Relaxed structures: Ti2TaMoCu2

In Ti2TaMoCu2, every Cu atom was replaced by Ni or Rh. Each began in the structure of Ti2TaMoCu2, and the atoms and the lattice relaxed within its symmetry.

Ti2TaMoCu2 (P4mm), relaxed in PBEsol (our DFT code):
{"group": "P4mm", "cell": {"a": 3.151, "c": 8.846}, "sites": [["Cu", "1a", 0, 0, 0.9321], ["Cu", "1b", 0.5, 0.5, 0.0731], ["Mo", "1b", 0.5, 0.5, 0.405], ["Ta", "1a", 0, 0, 0.5818], ["Ti", "1a", 0, 0, 0.2341], ["Ti", "1b", 0.5, 0.5, 0.774]]}

Ti2TaMoCu2 (P4mm), relaxed in vdW-DF3-opt1 (Quantum ESPRESSO):
{"group": "P4mm", "cell": {"a": 3.155, "c": 8.834}, "sites": [["Cu", "1a", 0, 0, 0.9317], ["Cu", "1b", 0.5, 0.5, 0.0733], ["Mo", "1b", 0.5, 0.5, 0.4049], ["Ta", "1a", 0, 0, 0.5823], ["Ti", "1a", 0, 0, 0.2337], ["Ti", "1b", 0.5, 0.5, 0.7742]]}

Ti2TaMoCu2 (P4mm), relaxed in BLYP (VASP):
{"group": "P4mm", "cell": {"a": 3.242, "c": 9.066}, "sites": [["Cu", "1a", 0, 0, 0.9306], ["Cu", "1b", 0.5, 0.5, 0.0745], ["Mo", "1b", 0.5, 0.5, 0.4054], ["Ta", "1a", 0, 0, 0.5811], ["Ti", "1a", 0, 0, 0.237], ["Ti", "1b", 0.5, 0.5, 0.7714]]}

Ti2TaMoCu2 (P4mm), relaxed in r2SCAN (our DFT code):
{"group": "P4mm", "cell": {"a": 3.17, "c": 8.926}, "sites": [["Cu", "1a", 0, 0, 0.9324], ["Cu", "1b", 0.5, 0.5, 0.0731], ["Mo", "1b", 0.5, 0.5, 0.4048], ["Ta", "1a", 0, 0, 0.5809], ["Ti", "1a", 0, 0, 0.2343], ["Ti", "1b", 0.5, 0.5, 0.7745]]}

Ti2TaMoCu2 (P4mm), relaxed in HSE06 (our DFT code):
{"group": "P4mm", "cell": {"a": 3.176, "c": 8.954}, "sites": [["Cu", "1a", 0, 0, 0.9317], ["Cu", "1b", 0.5, 0.5, 0.0743], ["Mo", "1b", 0.5, 0.5, 0.4044], ["Ta", "1a", 0, 0, 0.5791], ["Ti", "1a", 0, 0, 0.2377], ["Ti", "1b", 0.5, 0.5, 0.7727]]}

Ti2TaMoCu2 (P4mm), relaxed in HSE12s (our DFT code):
{"group": "P4mm", "cell": {"a": 3.177, "c": 8.967}, "sites": [["Cu", "1a", 0, 0, 0.9319], ["Cu", "1b", 0.5, 0.5, 0.0745], ["Mo", "1b", 0.5, 0.5, 0.4043], ["Ta", "1a", 0, 0, 0.5783], ["Ti", "1a", 0, 0, 0.2395], ["Ti", "1b", 0.5, 0.5, 0.7715]]}

Ti2TaMoNi2 (P4mm), relaxed in BLYP (VASP):
{"group": "P4mm", "cell": {"a": 3.231, "c": 8.819}, "sites": [["Mo", "1b", 0.5, 0.5, 0.4106], ["Ni", "1a", 0, 0, 0.9208], ["Ni", "1b", 0.5, 0.5, 0.0816], ["Ta", "1a", 0, 0, 0.5791], ["Ti", "1a", 0, 0, 0.2217], ["Ti", "1b", 0.5, 0.5, 0.7862]]}

Ti2TaMoNi2 (P4mm), relaxed in r2SCAN (our DFT code):
{"group": "P4mm", "cell": {"a": 3.162, "c": 8.689}, "sites": [["Mo", "1b", 0.5, 0.5, 0.41], ["Ni", "1a", 0, 0, 0.9234], ["Ni", "1b", 0.5, 0.5, 0.079], ["Ta", "1a", 0, 0, 0.5792], ["Ti", "1a", 0, 0, 0.2212], ["Ti", "1b", 0.5, 0.5, 0.7873]]}

Ti2TaMoNi2 (P4mm), relaxed in HSE06 (our DFT code):
{"group": "P4mm", "cell": {"a": 3.168, "c": 8.665}, "sites": [["Mo", "1b", 0.5, 0.5, 0.4109], ["Ni", "1a", 0, 0, 0.9205], ["Ni", "1b", 0.5, 0.5, 0.0815], ["Ta", "1a", 0, 0, 0.5752], ["Ti", "1a", 0, 0, 0.2209], ["Ti", "1b", 0.5, 0.5, 0.791]]}

Ti2TaMoNi2 (P4mm), relaxed in HSE12s (our DFT code):
{"group": "P4mm", "cell": {"a": 3.162, "c": 8.659}, "sites": [["Mo", "1b", 0.5, 0.5, 0.4103], ["Ni", "1a", 0, 0, 0.9205], ["Ni", "1b", 0.5, 0.5, 0.0814], ["Ta", "1a", 0, 0, 0.5751], ["Ti", "1a", 0, 0, 0.2211], ["Ti", "1b", 0.5, 0.5, 0.7917]]}

Ti2TaMoRh2 (P4mm), relaxed in vdW-DF3-opt1 (Quantum ESPRESSO):
{"group": "P4mm", "cell": {"a": 3.179, "c": 9.122}, "sites": [["Mo", "1b", 0.5, 0.5, 0.4185], ["Rh", "1a", 0, 0, 0.9024], ["Rh", "1b", 0.5, 0.5, 0.0986], ["Ta", "1a", 0, 0, 0.5754], ["Ti", "1a", 0, 0, 0.236], ["Ti", "1b", 0.5, 0.5, 0.7691]]}

Ti2TaMoRh2 (P4mm), relaxed in BLYP (VASP):
{"group": "P4mm", "cell": {"a": 3.295, "c": 9.233}, "sites": [["Mo", "1b", 0.5, 0.5, 0.4232], ["Rh", "1a", 0, 0, 0.8958], ["Rh", "1b", 0.5, 0.5, 0.1045], ["Ta", "1a", 0, 0, 0.5708], ["Ti", "1a", 0, 0, 0.2323], ["Ti", "1b", 0.5, 0.5, 0.7734]]}

Ti2TaMoRh2 (P4mm), relaxed in r2SCAN (our DFT code):
{"group": "P4mm", "cell": {"a": 3.2, "c": 9.153}, "sites": [["Mo", "1b", 0.5, 0.5, 0.4198], ["Rh", "1a", 0, 0, 0.9011], ["Rh", "1b", 0.5, 0.5, 0.0994], ["Ta", "1a", 0, 0, 0.5735], ["Ti", "1a", 0, 0, 0.2355], ["Ti", "1b", 0.5, 0.5, 0.7706]]}

Ti2TaMoRh2 (P4mm), relaxed in HSE06 (our DFT code):
{"group": "P4mm", "cell": {"a": 3.222, "c": 9.05}, "sites": [["Mo", "1b", 0.5, 0.5, 0.4231], ["Rh", "1a", 0, 0, 0.8967], ["Rh", "1b", 0.5, 0.5, 0.103], ["Ta", "1a", 0, 0, 0.569], ["Ti", "1a", 0, 0, 0.2323], ["Ti", "1b", 0.5, 0.5, 0.7759]]}

Ti2TaMoRh2 (P4mm), relaxed in HSE12s (our DFT code):
{"group": "P4mm", "cell": {"a": 3.22, "c": 9.028}, "sites": [["Mo", "1b", 0.5, 0.5, 0.423], ["Rh", "1a", 0, 0, 0.8961], ["Rh", "1b", 0.5, 0.5, 0.1033], ["Ta", "1a", 0, 0, 0.5687], ["Ti", "1a", 0, 0, 0.2319], ["Ti", "1b", 0.5, 0.5, 0.777]]}

Ti2TaMoRh2 (P4mm), held on the lattice of Ti2TaMoCu2, relaxed in PBEsol (our DFT code):
{"group": "P4mm", "cell": {"a": 3.151, "c": 8.846}, "sites": [["Mo", "1b", 0.5, 0.5, 0.4175], ["Rh", "1a", 0, 0, 0.9053], ["Rh", "1b", 0.5, 0.5, 0.0956], ["Ta", "1a", 0, 0, 0.577], ["Ti", "1a", 0, 0, 0.2351], ["Ti", "1b", 0.5, 0.5, 0.7694]]}

Ti2TaMoRh2 (P4mm), held on the lattice of Ti2TaMoCu2, relaxed in BLYP (VASP):
{"group": "P4mm", "cell": {"a": 3.242, "c": 9.067}, "sites": [["Mo", "1b", 0.5, 0.5, 0.4204], ["Rh", "1a", 0, 0, 0.9], ["Rh", "1b", 0.5, 0.5, 0.1006], ["Ta", "1a", 0, 0, 0.5741], ["Ti", "1a", 0, 0, 0.2335], ["Ti", "1b", 0.5, 0.5, 0.7714]]}

Ti2TaMoRh2 (P4mm), held on the lattice of Ti2TaMoCu2, relaxed in r2SCAN (our DFT code):
{"group": "P4mm", "cell": {"a": 3.17, "c": 8.926}, "sites": [["Mo", "1b", 0.5, 0.5, 0.4186], ["Rh", "1a", 0, 0, 0.9035], ["Rh", "1b", 0.5, 0.5, 0.0969], ["Ta", "1a", 0, 0, 0.5755], ["Ti", "1a", 0, 0, 0.2351], ["Ti", "1b", 0.5, 0.5, 0.7702]]}

Ti2TaMoRh2 (P4mm), held on the lattice of Ti2TaMoCu2, relaxed in HSE06 (our DFT code):
{"group": "P4mm", "cell": {"a": 3.176, "c": 8.957}, "sites": [["Mo", "1b", 0.5, 0.5, 0.4209], ["Rh", "1a", 0, 0, 0.9], ["Rh", "1b", 0.5, 0.5, 0.1002], ["Ta", "1a", 0, 0, 0.5717], ["Ti", "1a", 0, 0, 0.2337], ["Ti", "1b", 0.5, 0.5, 0.7734]]}

Ti2TaMoRh2 (P4mm), held on the lattice of Ti2TaMoCu2, relaxed in HSE12s (our DFT code):
{"group": "P4mm", "cell": {"a": 3.177, "c": 8.968}, "sites": [["Mo", "1b", 0.5, 0.5, 0.4213], ["Rh", "1a", 0, 0, 0.8989], ["Rh", "1b", 0.5, 0.5, 0.101], ["Ta", "1a", 0, 0, 0.5708], ["Ti", "1a", 0, 0, 0.2333], ["Ti", "1b", 0.5, 0.5, 0.7747]]}
